Relaxed surfaces of Fe4Os3Ir9 (Pm-3n)

Miller indices refer to the conventional cell with roughly a = 7.6 Å. A slab's termination, or an adsorbate's site, needn't be the most stable one. Unless it was free, the lattice is the bulk crystal's, which may come from another functional.

A (100) slab (16 Fe, 36 Ir and 12 Os atoms, net moment 0.4 μB), relaxed in r2SCAN with the first 32 atoms held:
64
Lattice="7.583 0 0 0 7.6025 0 0 0 27.707" pbc="T T F"
Ir 1.909 0 10.995
Ir 5.674 0 10.995
Ir 0 1.914 10.995
Ir 3.792 1.906 10.995
Os 1.898 3.801 10.995
Os 5.685 3.801 10.995
Ir 0 5.689 10.995
Ir 3.792 5.696 10.995
Ir 0 0 12.908
Os 3.792 0 12.897
Fe 1.895 1.902 12.899
Fe 5.688 1.902 12.899
Ir 0 3.801 12.901
Ir 3.792 3.801 12.891
Fe 1.895 5.7 12.899
Fe 5.688 5.7 12.899
Ir 1.899 0 14.799
Ir 5.684 0 14.799
Os 0 1.893 14.799
Ir 3.792 1.89 14.799
Ir 1.887 3.801 14.799
Ir 5.696 3.801 14.799
Os 0 5.71 14.799
Ir 3.792 5.713 14.799
Ir 0 0 16.691
Os 3.792 0 16.701
Fe 1.895 1.902 16.7
Fe 5.688 1.902 16.7
Ir 0 3.801 16.698
Ir 3.792 3.801 16.708
Fe 1.895 5.7 16.7
Fe 5.688 5.7 16.7
Ir 1.836 3.801 7.232
Ir 5.743 3.801 7.238
Ir 1.853 0 7.257
Ir 5.73 0 7.257
Os 0.002 1.912 7.305
Ir 3.789 1.893 7.258
Os 0.002 5.69 7.305
Ir 3.789 5.71 7.258
Os 3.792 0 9.031
Ir 7.58 0 9.074
Fe 1.905 1.907 9.071
Fe 5.68 1.906 9.063
Ir 3.791 3.801 9.057
Ir 7.579 3.801 9.102
Fe 1.905 5.696 9.071
Fe 5.68 5.696 9.063
Ir 1.909 0 18.617
Ir 5.675 0 18.612
Ir 0 1.899 18.64
Ir 3.793 1.897 18.607
Ir 0 5.704 18.64
Ir 3.793 5.706 18.607
Os 1.897 3.801 18.661
Os 5.684 3.801 18.652
Os 3.798 0 20.421
Fe 1.912 1.876 20.413
Fe 5.677 1.89 20.408
Fe 1.912 5.727 20.413
Fe 5.677 5.713 20.408
Ir 7.581 0 20.482
Ir 3.787 3.801 20.469
Ir 7.577 3.801 20.461
